Relaxed surfaces of CuInSe2 (I-42d)

Miller indices refer to the conventional cell with roughly a = 5.8 Å, c = 11.7 Å. A slab's termination, or an adsorbate's site, needn't be the most stable one. Unless it was free, the lattice is the bulk crystal's, which may come from another functional.

A (110) slab (6 Cu, 6 In and 12 Se atoms), relaxed in r2SCAN+rVV10:
24
Lattice="7.1004 0 0 -2.4037 6.6812 0 0 0 24.7969" pbc="T T F"
Se 2.188 5.684 7.025
Se 0.044 2.573 7.194
In 6.655 0.13 7.87
Cu 2.083 3.546 7.919
Cu 1.42 6.553 9.097
Se 3.566 2.324 9.271
In -1.143 3.396 9.345
Se -0.991 5.982 9.457
Se 2.469 5.89 11.203
Cu 0.059 0.001 11.333
In 2.411 3.279 11.416
Se -0.049 2.408 11.516
Se -1.251 5.748 13.28
In 1.209 6.619 13.381
Cu -1.143 3.342 13.464
Se 3.671 2.55 13.594
Se 0.211 2.641 15.34
In 0.059 0.056 15.452
Se 2.365 5.664 15.526
Cu 2.621 3.213 15.7
Cu 3.285 0.205 16.878
In 5.453 3.47 16.927
Se -1.158 5.914 17.603
Se 3.39 2.343 17.772

A (101) slab (6 Cu, 6 In and 12 Se atoms), relaxed in r2SCAN+rVV10 with the first 10 atoms held:
24
Lattice="5.7748 0 0 -2.8874 6.4868 0 0 0 29.3645" pbc="T T F"
Se 1.444 5.781 11.852
Cu 2.887 3.916 12.341
Se 1.619 1.973 12.988
Cu 2.887 0.03 13.634
Se -1.444 4.652 14.123
In 0 2.631 14.927
Se 4.156 0.688 15.573
In 2.887 5.232 16.22
Se 1.444 3.211 17.023
Cu 2.887 1.346 17.512
Se 1.28 4.481 7.45
Cu 2.885 5.876 8.178
Cu 2.587 3.179 8.831
Se 1.571 0.833 8.972
In 0.135 5.203 9.642
Se 4.243 3.307 10.445
In 0.023 1.28 11.041
Se -1.288 5.886 18.164
Cu 0.107 4.028 18.874
Se 4.446 2.078 19.213
In 2.869 6.453 20.166
In 2.468 2.478 20.777
Se 1.174 4.657 20.92
Se 1.473 0.627 22.133

A (102) slab (12 Cu, 12 In and 24 Se atoms), relaxed in r2SCAN+rVV10:
48
Lattice="5.7748 0 0 0 16.3818 0 0 0 24.8275" pbc="T T F"
Se 1.538 8.138 7.043
Se 1.333 12.018 7.032
Se 1.343 16.282 7.071
Se 1.469 4.145 7.182
Cu 2.476 6.163 7.844
Cu 2.497 10.139 7.818
In 2.462 14.068 7.865
In 2.534 1.962 7.994
In 0.146 8.26 9.151
Se 4.411 10.416 9.204
Cu 0.29 12.282 9.156
Cu 0.181 16.317 9.186
Se 4.578 14.293 9.347
In 0.036 4.249 9.366
Se 4.211 6.247 9.429
Se 4.554 1.904 9.55
Se 1.583 0.071 11.188
In 2.962 10.196 11.348
Cu 2.976 2.052 11.396
Se 1.675 4.086 11.403
Cu 2.884 6.178 11.443
Se 1.348 12.296 11.351
Se 1.437 8.095 11.467
In 3.036 14.275 11.479
In 0.149 0.095 13.349
Se 4.324 6.275 13.361
Cu 5.771 8.192 13.384
Se 4.562 10.284 13.424
Cu 0.089 12.318 13.432
Se 4.235 2.074 13.477
In 0.075 4.174 13.479
Se 4.471 14.299 13.64
Se 1.666 12.466 15.278
Se 1.324 8.123 15.398
Se 1.691 0.077 15.48
In 2.923 10.121 15.462
Se 1.523 3.954 15.623
Cu 3.069 14.435 15.642
Cu 3.178 2.088 15.672
In 3.033 6.11 15.677
In 5.421 12.408 16.833
In 5.349 0.302 16.963
Cu 5.384 4.231 17.01
Cu 5.364 8.207 16.983
Se 4.357 10.225 17.646
Se 4.22 2.352 17.796
Se 4.425 6.233 17.784
Se 4.23 14.47 17.756

A (111) slab (12 Cu, 12 In and 24 Se atoms), relaxed in r2SCAN+rVV10 with the first 19 atoms held:
48
Lattice="8.1669 0 0 -4.0834 12.3143 0 0 0 25.5328" pbc="T T F"
Cu 2.042 2.063 10.658
In 6.125 2.063 10.658
Se 1.918 9.631 11.022
Se -1.918 9.549 11.257
Cu 0 10.96 11.621
In 4.083 10.96 11.621
Se 4.208 6.214 11.985
Se -0.124 6.132 12.22
Cu -2.042 7.543 12.584
In 2.042 7.543 12.584
Se 1.918 2.797 12.949
Se 6.249 2.715 13.183
Cu 0 4.126 13.547
In 4.083 4.126 13.547
Se 0.124 11.694 13.912
Se 3.959 11.612 14.146
In 2.042 0.709 14.51
Cu 6.125 0.709 14.51
Se -2.166 8.277 14.875
Se -2.142 10.736 7.234
Se 2.256 10.676 7.202
Se 0.082 7.467 8.181
In 0.106 11.474 8.205
Se 3.832 7.269 8.329
Cu 4.095 11.603 8.251
Cu 2.044 8.794 8.685
In -2.191 8.582 8.766
Se 5.989 4.104 9.105
Se 2.148 3.923 9.183
In 0.07 5.339 9.658
Cu 3.973 5.336 9.695
Se 0.137 0.74 10.08
Se 3.958 0.651 10.319
Se 2.262 8.265 15.099
In 0.014 9.589 15.475
Cu 4.155 9.75 15.712
In -1.772 5.926 15.775
Cu 2.138 6.038 15.775
Se 0.341 4.591 15.957
Se 4.104 4.727 16.137
Cu 4.266 2.396 16.708
Se 6.398 1.521 16.803
Se 2.208 1.373 17.008
Cu -1.888 11.428 17.634
In 2.338 11.423 17.599
Se 4.422 10.078 18.049
Se 0.094 10.176 17.991
In 0.211 2.919 18.414
